Relaxed surfaces of MgMoN2 (P63/mmc)

Miller indices refer to the conventional cell with roughly a = 2.9 Å, c = 10.4 Å. A slab's termination, or an adsorbate's site, needn't be the most stable one. Unless it was free, the lattice is the bulk crystal's, which may come from another functional.

A (0001) slab (4 Mg, 4 Mo and 8 N atoms), relaxed in r2SCAN:
16
Lattice="2.9093 0 0 0 5.039 0 0 0 25.1065" pbc="T T F"
Mg 0 5.003 7.516
N 1.455 0.807 8.643
N 0 3.388 8.722
Mo 0 1.697 9.879
Mo 1.455 4.185 9.953
N 1.455 0.858 11.19
N 0 3.34 11.23
Mg 0 0.011 12.544
Mg 1.455 2.508 12.563
N 0 1.662 13.917
N 1.455 4.218 13.877
Mo 1.455 0.822 15.228
Mo 0 3.374 15.154
N 1.455 4.17 16.385
N 0 1.712 16.464
Mg 1.455 2.555 17.591

A (0001) slab (2 Mg, 2 Mo and 4 N atoms), relaxed in r2SCAN with the first 4 atoms held:
8
Lattice="2.9093 0 0 -1.4546 2.5195 0 0 0 23.7646" pbc="T T F"
Mo 0 1.68 9.922
N 1.455 0.84 11.211
Mg 0 0 12.553
N 0 1.68 13.895
Mg 0 0 7.294
N 1.455 0.84 8.617
Mo 1.455 0.84 15.244
N 0 1.68 16.317

A (10-10) slab (10 Mg, 10 Mo and 20 N atoms), relaxed in r2SCAN:
40
Lattice="2.9093 0 0 0 10.5265 0 0 0 28.0173" pbc="T T F"
Mo 1.455 7.895 7.455
N 0 6.613 8.157
N 0 9.177 8.157
Mg 1.455 0.036 8.98
Mg 1.455 5.228 8.98
N 0 1.317 9.81
N 0 3.947 9.81
Mo 0 7.895 9.862
Mo 1.455 2.632 10.564
N 1.455 6.624 10.684
N 1.455 9.165 10.684
Mg 0 0.017 11.485
Mg 0 5.246 11.485
N 1.455 1.359 12.299
N 1.455 3.905 12.299
Mo 1.455 7.895 12.365
Mo 0 2.632 13.133
N 0 6.606 13.193
N 0 9.184 13.193
Mg 1.455 0 14.009
Mg 1.455 5.263 14.009
N 0 1.342 14.824
N 0 3.921 14.824
Mo 0 7.895 14.884
Mo 1.455 2.632 15.652
N 1.455 6.622 15.718
N 1.455 9.168 15.718
Mg 0 5.28 16.532
Mg 0 10.509 16.532
N 1.455 1.361 17.334
N 1.455 3.902 17.334
Mo 1.455 7.895 17.453
Mo 0 2.632 18.156
N 0 6.58 18.208
N 0 9.21 18.208
Mg 1.455 5.299 19.038
Mg 1.455 10.491 19.038
N 0 1.349 19.86
N 0 3.914 19.86
Mo 1.455 2.632 20.562

A (10-13) slab (24 Mg, 24 Mo and 48 N atoms), relaxed in r2SCAN:
96
Lattice="5.8185 0 0 1.4546 12.9591 0 0 0 26.8593" pbc="T T F"
Mg 5.814 0.018 7.412
N 4.344 10.515 7.832
N 1.434 10.799 7.898
N 2.911 4.184 8.093
N 5.82 4.186 8.171
Mg 1.471 5.871 8.219
Mg 4.364 5.86 8.227
Mo 1.432 2.725 8.292
Mo 4.385 2.726 8.293
N 5.852 7.424 8.332
N 2.896 7.502 8.354
Mo 4.428 8.939 8.6
Mo 1.411 9.062 8.584
N 1.44 0.669 8.732
N 4.373 0.674 8.732
Mg 2.961 11.502 9.195
Mg 5.749 11.53 9.205
N 2.895 9.438 9.994
N 5.827 9.434 10.024
Mo 2.906 1.158 10.159
Mo 5.817 1.171 10.195
N 1.455 2.73 10.269
N 4.362 2.73 10.27
Mg 2.911 4.332 10.345
Mg 5.82 4.34 10.36
N 1.464 5.866 10.444
N 4.361 5.868 10.44
Mo 2.905 7.391 10.545
Mo 5.829 7.374 10.557
N 1.451 12.114 10.781
N 4.36 12.094 10.76
Mg 4.355 10.048 11.406
Mg 1.459 10.065 11.4
N 1.46 7.933 11.983
N 4.364 7.936 11.979
Mo 2.907 12.656 12.221
Mo 5.816 12.656 12.221
N 2.908 1.226 12.289
N 5.816 1.23 12.311
Mg 1.456 2.807 12.413
Mg 4.363 2.809 12.418
N 2.912 4.381 12.509
N 5.819 4.382 12.51
Mo 1.459 5.913 12.579
Mo 4.364 5.916 12.575
N 2.908 10.635 12.856
N 5.816 10.636 12.853
Mg 2.909 8.549 13.432
Mg 5.819 8.552 13.427
N 2.912 6.465 14.006
N 5.82 6.466 14.003
Mo 1.451 11.188 14.28
Mo 4.364 11.186 14.285
N 2.909 12.72 14.349
Mg 2.91 1.333 14.441
Mg 5.817 1.335 14.446
N 5.816 12.72 14.35
N 1.457 2.912 14.549
N 4.365 2.916 14.57
Mo 2.911 4.445 14.638
Mo 5.821 4.445 14.638
N 1.449 9.168 14.876
N 4.364 9.165 14.881
Mg 1.45 7.036 15.459
Mg 4.373 7.053 15.454
N 1.458 4.988 16.078
N 4.368 5.007 16.099
Mo 2.898 9.727 16.303
Mo 5.823 9.71 16.314
N 1.446 11.235 16.415
N 4.367 11.233 16.419
Mg 2.908 12.761 16.499
Mg 5.817 12.769 16.514
N 2.911 1.412 16.59
N 5.818 1.412 16.591
Mo 1.456 2.971 16.664
Mo 4.367 2.984 16.7
N 2.9 7.668 16.835
N 5.833 7.663 16.865
Mg 2.978 5.571 17.654
Mg 5.767 5.6 17.664
N 2.9 3.468 18.128
N 5.833 3.473 18.127
Mo 1.498 8.039 18.275
Mo 4.3 8.163 18.259
N 5.832 9.6 18.505
N 2.875 9.677 18.527
Mo 2.888 1.416 18.567
Mo 5.842 1.417 18.567
Mg 1.438 11.23 18.64
Mg 4.363 11.241 18.632
N 2.908 12.916 18.688
N 5.817 12.917 18.767
N 1.476 6.302 18.961
N 4.384 6.586 19.027
Mg 1.459 4.124 19.448

A (10-14) slab (12 Mg, 12 Mo and 24 N atoms), relaxed in r2SCAN:
48
Lattice="2.9093 0 0 0 14.573 0 0 0 24.8928" pbc="T T F"
Mo 0 0.752 7.485
N 1.455 2.227 7.49
N 0 13.284 7.632
Mg 0 3.931 7.806
Mg 0 11.151 7.961
N 1.455 5.526 8.142
N 0 8.853 8.155
Mo 0 7.046 8.605
Mo 1.455 13.569 9.122
N 0 0.535 9.444
N 1.455 11.461 9.406
Mg 1.455 2.124 9.704
Mg 1.455 9.334 9.678
N 0 3.633 9.99
N 1.455 7.236 10.08
Mo 1.455 5.13 10.302
Mo 0 11.81 10.937
N 1.455 13.318 11.229
N 0 9.735 11.264
Mg 0 0.317 11.544
Mg 0 7.618 11.576
N 0 5.466 11.801
N 1.455 1.878 11.851
Mo 0 3.387 12.126
Mo 1.455 10.077 12.766
N 0 11.587 13.042
N 1.455 7.999 13.091
Mg 1.455 5.847 13.317
Mg 1.455 13.148 13.349
N 1.455 3.73 13.629
N 0 0.147 13.663
Mo 1.455 1.654 13.955
Mo 0 8.335 14.591
N 0 6.229 14.813
N 1.455 9.831 14.902
Mg 0 4.13 15.215
Mg 0 11.341 15.189
N 1.455 12.93 15.449
N 0 2.004 15.487
Mo 0 14.469 15.771
Mo 1.455 6.419 16.288
N 1.455 4.612 16.738
N 0 7.939 16.751
Mg 1.455 2.314 16.932
Mg 1.455 9.534 17.087
N 1.455 0.181 17.261
N 0 11.238 17.403
Mo 1.455 12.713 17.408
